Relaxed crystal structures

V2Ga5Al (P4/mmm), relaxed in r2SCAN:
{"group": "P4/mmm", "cell": {"a": 3.706, "c": 8.333}, "sites": [["V", "1a", 0, 0, 0], ["V", "1d", 0.5, 0.5, 0.5], ["Al", "1c", 0.5, 0.5, 0], ["Ga", "1b", 0, 0, 0.5], ["Ga", "4i", 0, 0.5, 0.2473]]}

UGa2Al (P4/mmm), relaxed in r2SCAN:
{"group": "P4/mmm", "cell": {"a": 4.288, "c": 4.208}, "sites": [["U", "1a", 0, 0, 0], ["Al", "1c", 0.5, 0.5, 0], ["Ga", "2e", 0, 0.5, 0.5]]}

Lu3Ga4Al5 (P4/mmm), relaxed in r2SCAN:
{"group": "P4/mmm", "cell": {"a": 4.173, "c": 12.367}, "sites": [["Lu", "1a", 0, 0, 0], ["Lu", "2g", 0, 0, 0.329], ["Al", "1c", 0.5, 0.5, 0], ["Al", "2h", 0.5, 0.5, 0.3372], ["Al", "2e", 0, 0.5, 0.5], ["Ga", "4i", 0, 0.5, 0.1652]]}

Yb3Ga4Al5 (P4/mmm), relaxed in r2SCAN:
{"group": "P4/mmm", "cell": {"a": 4.203, "c": 12.497}, "sites": [["Yb", "1a", 0, 0, 0], ["Yb", "2g", 0, 0, 0.3295], ["Al", "1c", 0.5, 0.5, 0], ["Al", "2h", 0.5, 0.5, 0.3366], ["Al", "2e", 0, 0.5, 0.5], ["Ga", "4i", 0, 0.5, 0.1653]]}

Ca3Ga4Al5 (P4/mmm), relaxed in r2SCAN:
{"group": "P4/mmm", "cell": {"a": 4.296, "c": 12.744}, "sites": [["Ca", "1a", 0, 0, 0], ["Ca", "2g", 0, 0, 0.3279], ["Al", "1c", 0.5, 0.5, 0], ["Al", "2h", 0.5, 0.5, 0.3403], ["Al", "2e", 0, 0.5, 0.5], ["Ga", "4i", 0, 0.5, 0.1642]]}

YbLuGa4Al2 (P4/mmm), relaxed in r2SCAN:
{"group": "P4/mmm", "cell": {"a": 4.19, "c": 8.215}, "sites": [["Yb", "1a", 0, 0, 0], ["Lu", "1b", 0, 0, 0.5], ["Al", "1c", 0.5, 0.5, 0], ["Al", "1d", 0.5, 0.5, 0.5], ["Ga", "4i", 0, 0.5, 0.2495]]}

Pu3Ga4Al5 (P4/mmm), relaxed in r2SCAN:
{"group": "P4/mmm", "cell": {"a": 4.241, "c": 12.875}, "sites": [["Pu", "1a", 0, 0, 0], ["Pu", "2g", 0, 0, 0.3384], ["Al", "1c", 0.5, 0.5, 0], ["Ga", "2h", 0.5, 0.5, 0.3143], ["Ga", "2e", 0, 0.5, 0.5], ["Al", "4i", 0, 0.5, 0.1653]]}

Am3Ga4Al5 (P4/mmm), relaxed in PBE:
{"group": "P4/mmm", "cell": {"a": 4.3, "c": 12.857}, "sites": [["Am", "1a", 0, 0, 0], ["Am", "2g", 0, 0, 0.3298], ["Al", "1c", 0.5, 0.5, 0], ["Al", "2h", 0.5, 0.5, 0.3431], ["Al", "2e", 0, 0.5, 0.5], ["Ga", "4i", 0, 0.5, 0.1657]]}

YbLuGa4Al2 (P4/mmm), relaxed in r2SCAN:
{"group": "P4/mmm", "cell": {"a": 5.921, "c": 4.114}, "sites": [["Yb", "1a", 0, 0, 0], ["Lu", "1c", 0.5, 0.5, 0], ["Al", "2f", 0, 0.5, 0], ["Ga", "4k", 0.2497, 0.2497, 0.5]]}
